Relaxed surfaces of In9N6O2Cu2 (I-4m2)

Miller indices refer to the conventional cell with roughly a = 3.5 Å, c = 49.9 Å. A slab's termination, or an adsorbate's site, needn't be the most stable one. Unless it was free, the lattice is the bulk crystal's, which may come from another functional.

A (109) slab (8 Cu, 36 In, 24 N and 8 O atoms), relaxed in r2SCAN with the first 31 atoms held:
76
Lattice="3.5212 0 0 -1.7606 29.3157 0 0 0 25.8323" pbc="T T F"
In 1.761 17.345 10.678
In 0 14.268 10.794
N 0 4.632 10.882
In 1.761 11.173 10.898
N 1.761 1.546 10.991
O 1.761 27.782 11.106
N 0 24.688 11.211
Cu 1.761 8.472 11.256
N 1.761 21.572 11.301
O 0 18.478 11.406
N 1.761 15.399 11.521
N 0 12.312 11.63
Cu 0 7.521 12.737
In 0 4.82 13.095
In 1.761 1.725 13.199
In 1.761 27.964 13.315
In 0 24.777 13.36
In 1.761 21.703 13.478
In 1.761 15.442 13.641
In 0 18.629 13.596
N 0 2.729 13.844
In 0 12.365 13.756
In 1.761 9.27 13.861
N 0 28.958 13.954
O 1.761 25.879 14.068
Cu 1.761 6.569 14.219
N 0 22.785 14.173
N 1.761 19.669 14.264
O 0 16.575 14.369
N 1.761 13.496 14.483
N 0 10.409 14.593
In 0 28.675 7.051
In 0 2.269 7.184
In 0 8.689 7.35
In 1.761 19.438 7.352
In 0 22.381 7.431
In 1.761 5.402 7.476
In 1.761 25.525 7.663
N 0 6.509 7.792
N 1.761 3.343 7.999
In 0 16.286 7.971
In 1.761 12.939 8.111
N 0 26.663 8.207
O 0 0.329 8.288
N 1.761 23.474 8.303
Cu 1.761 10.36 8.355
N 1.761 17.414 8.531
N 0 14.241 8.587
O 0 20.428 8.577
Cu 0 9.39 9.903
In 0 6.698 10.138
In 1.761 3.578 10.206
In 0 0.561 10.349
In 0 26.674 10.359
In 1.761 23.592 10.467
In 0 20.566 10.635
Cu 0 7.699 15.366
Cu 1.761 4.815 15.808
In 0 2.773 16.091
In 0 29.045 16.291
In 0 22.758 16.398
In 1.761 25.994 16.489
N 0 0.801 16.627
In 1.761 19.74 16.626
In 1.761 13.465 16.693
O 1.761 23.904 16.689
N 0 26.978 16.697
In 0 16.685 16.778
In 0 10.512 16.882
O 0 14.604 17.009
N 1.761 17.67 16.987
N 0 20.801 16.992
N 0 8.348 17.191
Cu 0 5.143 17.327
N 1.761 11.521 17.375
In 1.761 7.171 17.567

A (109) slab (8 Cu, 36 In, 24 N and 8 O atoms), relaxed in r2SCAN with the first 36 atoms held:
76
Lattice="3.5212 0 0 -1.7606 29.3157 0 0 0 25.0831" pbc="T T F"
In 1.761 26.523 10.49
In 0 23.428 10.595
In 1.761 20.351 10.71
In 0 17.164 10.756
In 1.761 14.09 10.873
In 1.761 7.829 11.036
In 0 11.016 10.991
In 0 4.752 11.152
N 1.761 24.432 11.239
In 1.761 1.657 11.256
N 0 21.345 11.349
O 1.761 18.266 11.463
N 0 15.172 11.568
Cu 0 28.272 11.614
N 1.761 12.056 11.659
O 0 8.962 11.764
N 1.761 5.883 11.879
N 0 2.796 11.988
Cu 1.761 27.32 13.095
In 1.761 24.62 13.453
In 0 21.525 13.557
In 0 15.261 13.718
In 1.761 18.448 13.673
In 1.761 12.187 13.836
In 1.761 5.926 13.999
In 0 9.113 13.953
In 0 2.849 14.114
N 1.761 22.529 14.202
In 0 29.069 14.219
N 0 19.442 14.311
O 1.761 16.363 14.426
N 0 13.269 14.531
N 1.761 10.153 14.622
Cu 0 26.369 14.576
O 0 7.059 14.727
N 1.761 3.98 14.841
In 0 19.149 7.42
Cu 0 1.749 7.491
In 1.761 22.069 7.568
In 1.761 28.413 7.646
In 1.761 9.926 7.717
In 0 12.881 7.831
In 0 25.182 7.817
In 1.761 16.017 8.064
N 1.761 26.297 8.134
In 0 6.821 8.244
In 1.761 3.566 8.324
N 0 23.143 8.385
N 0 17.151 8.602
O 1.761 20.119 8.647
Cu 1.761 0.784 8.734
N 1.761 13.967 8.698
N 1.761 7.922 8.905
O 0 10.915 8.933
N 0 4.76 8.955
Cu 1.761 29.215 10.241
N 0 0.836 14.867
Cu 1.761 25.614 15.982
In 1.761 22.538 16.468
In 0 19.497 16.654
In 0 13.235 16.757
In 1.761 16.455 16.854
Cu 0 24.416 16.916
In 1.761 3.979 17.045
In 1.761 10.226 16.985
N 1.761 20.55 16.973
In 0 7.183 17.139
O 1.761 14.369 17.054
N 0 17.43 17.051
In 0 0.996 17.21
In 0 27.266 17.241
N 1.761 8.161 17.349
O 0 5.107 17.369
N 0 11.28 17.351
N 1.761 2.02 17.64
N 1.761 28.236 17.696

A (107) slab (8 Cu, 36 In, 24 N and 8 O atoms), relaxed in r2SCAN with the first 28 atoms held:
76
Lattice="3.5212 0 0 -1.7606 27.5721 0 0 0 27.8281" pbc="T T F"
In 0 25.894 11.589
N 1.761 2.543 11.73
In 1.761 22.85 12.036
O 1.761 27.066 12.175
In 0 19.807 12.484
N 0 24.001 12.611
Cu 0 8.671 12.824
In 1.761 16.643 12.871
N 1.761 20.913 13.036
In 0 13.596 13.317
In 0 6.024 13.47
O 0 17.848 13.473
In 1.761 10.53 13.753
In 1.761 2.959 13.906
N 1.761 14.799 13.918
N 0 4.026 14.439
Cu 1.761 7.884 14.399
N 0 11.742 14.358
In 1.761 27.484 14.352
In 0 24.32 14.739
N 1.761 0.969 14.88
In 1.761 21.277 15.186
O 1.761 25.492 15.325
In 0 18.233 15.634
N 0 22.427 15.761
Cu 0 7.097 15.974
In 1.761 15.069 16.021
N 1.761 19.339 16.186
In 0 9.128 7.257
In 0 2.816 7.843
In 1.761 5.953 7.839
N 0 7.083 8.094
In 0 27.488 8.054
Cu 1.761 10.638 8.368
N 1.761 3.96 8.56
In 1.761 24.454 9.036
In 0 21.317 9.14
O 0 1.02 9.173
In 1.761 18.378 9.339
N 0 25.637 9.45
Cu 0 10.222 9.908
N 1.761 22.487 9.89
In 0 15.337 10.238
In 0 7.554 10.356
O 0 19.484 10.449
In 1.761 4.462 10.716
In 1.761 12.091 10.749
N 1.761 16.511 10.731
N 0 13.379 11.13
In 0 1.494 11.187
N 0 5.574 11.278
Cu 1.761 9.389 11.31
O 0 16.237 16.392
In 0 12.076 16.523
In 0 4.289 16.643
In 1.761 9.106 16.786
N 1.761 13.243 17.033
In 1.761 1.288 17.195
N 0 2.389 17.412
Cu 1.761 6.283 17.355
N 0 10.15 17.445
In 1.761 25.852 17.722
N 0 26.851 17.823
In 0 22.632 17.977
O 1.761 23.798 18.149
In 1.761 19.672 18.496
Cu 0 5.795 18.829
N 0 20.751 18.79
In 0 16.633 18.968
N 1.761 17.62 18.982
In 1.761 13.43 19.246
O 0 14.602 19.415
In 0 10.482 19.761
In 1.761 7.395 20.001
N 1.761 11.562 20.074
N 0 8.437 20.333

A (103) slab (6 Cu, 27 In, 18 N and 6 O atoms), relaxed in r2SCAN with the first 19 atoms held:
57
Lattice="3.5212 0 0 -1.7606 25.2237 0 0 0 24.1981" pbc="T T F"
Cu 0 10.216 10.613
In 0 2.853 10.837
In 0 20.176 10.946
In 1.761 12.248 11.048
N 1.761 4.008 11.084
N 1.761 21.385 11.205
N 0 13.573 11.332
In 0 7.814 11.899
In 0 25.11 12.002
In 1.761 17.21 12.111
O 0 1.167 12.276
Cu 1.761 9.847 12.335
O 0 18.527 12.393
In 1.761 4.955 13.088
In 1.761 22.274 13.195
N 0 6.121 13.337
In 0 14.37 13.303
N 0 23.532 13.465
N 1.761 15.686 13.585
Cu 0 11.007 7.477
In 0 3.455 7.576
N 1.761 4.507 7.679
In 1.761 13.028 7.732
In 0 20.898 7.72
N 1.761 21.947 7.844
N 0 14.14 8.008
In 1.761 0.519 8.196
In 1.761 17.88 8.319
In 0 8.503 8.53
Cu 1.761 10.48 8.939
O 0 1.83 9.038
O 0 19.227 9.117
In 1.761 5.617 9.536
In 1.761 23.061 9.686
In 0 15.206 9.821
N 0 6.797 9.887
N 0 24.304 10.008
N 1.761 16.498 10.113
Cu 0 9.613 13.918
In 0 2.076 14.329
In 1.761 11.563 14.425
In 0 19.433 14.44
N 1.761 3.22 14.511
N 1.761 20.599 14.657
N 0 12.802 14.842
Cu 1.761 8.919 15.288
In 0 7.045 15.418
O 0 0.322 15.456
In 0 24.366 15.501
In 1.761 16.521 15.603
O 0 17.706 15.59
In 1.761 4.403 16.382
In 1.761 21.734 16.549
In 0 13.974 16.634
N 0 5.335 16.764
N 0 22.76 16.869
N 1.761 14.98 17.054

A (105) slab (8 Cu, 36 In, 24 N and 8 O atoms), relaxed in r2SCAN with the first 32 atoms held:
76
Lattice="3.5212 0 0 -1.7606 26.1883 0 0 0 28.4342" pbc="T T F"
In 1.761 6.666 11.418
N 1.761 23.201 11.712
N 0 7.79 11.819
In 1.761 18.943 12.062
In 0 3.694 12.227
O 0 20.211 12.514
N 1.761 4.807 12.625
In 0 15.972 12.87
In 1.761 0.601 12.992
Cu 0 11.023 12.973
N 1.761 17.238 13.322
O 0 1.834 13.433
In 1.761 12.981 13.672
In 1.761 23.821 13.803
In 0 8.473 13.933
N 0 14.256 14.127
N 0 25.033 14.235
Cu 1.761 10.431 14.632
In 0 20.853 14.613
In 1.761 5.482 14.735
N 1.761 22.018 15.028
N 0 6.606 15.136
In 1.761 17.759 15.378
In 0 2.511 15.544
O 0 19.028 15.831
N 1.761 3.624 15.941
In 0 14.788 16.187
Cu 0 9.839 16.29
In 0 25.605 16.309
N 1.761 16.055 16.639
O 0 0.651 16.749
In 1.761 11.797 16.989
In 1.761 26.173 7.439
N 1.761 1.077 7.6
In 0 23.035 7.802
In 1.761 7.892 8.415
In 1.761 20.173 8.355
N 1.761 24.244 8.407
N 0 8.952 8.524
In 0 4.785 8.67
N 1.761 5.915 9.344
O 0 21.403 9.338
In 1.761 1.81 9.579
In 0 17.295 9.607
Cu 0 12.206 9.904
N 1.761 18.509 9.967
O 0 2.912 10.232
In 1.761 14.126 10.51
In 1.761 25 10.454
In 0 9.639 10.576
N 0 15.466 10.74
N 1.761 0.061 10.929
In 0 22.062 11.28
Cu 1.761 11.563 11.365
In 0 7.177 17.239
In 1.761 22.609 17.197
N 0 13.016 17.438
N 0 23.842 17.501
Cu 1.761 9.059 17.672
In 1.761 4.17 18.138
In 0 19.723 18.12
N 1.761 20.764 18.157
N 0 5.353 18.434
In 1.761 16.587 18.768
O 0 17.779 18.828
In 0 1.312 19.081
N 1.761 2.345 19.139
Cu 0 9.772 19.083
In 0 13.784 19.619
In 0 24.318 19.678
O 1.761 25.533 19.734
N 1.761 14.868 19.877
Cu 1.761 8.338 20.023
In 0 6.435 20.343
In 1.761 10.964 20.685
N 0 11.99 20.819
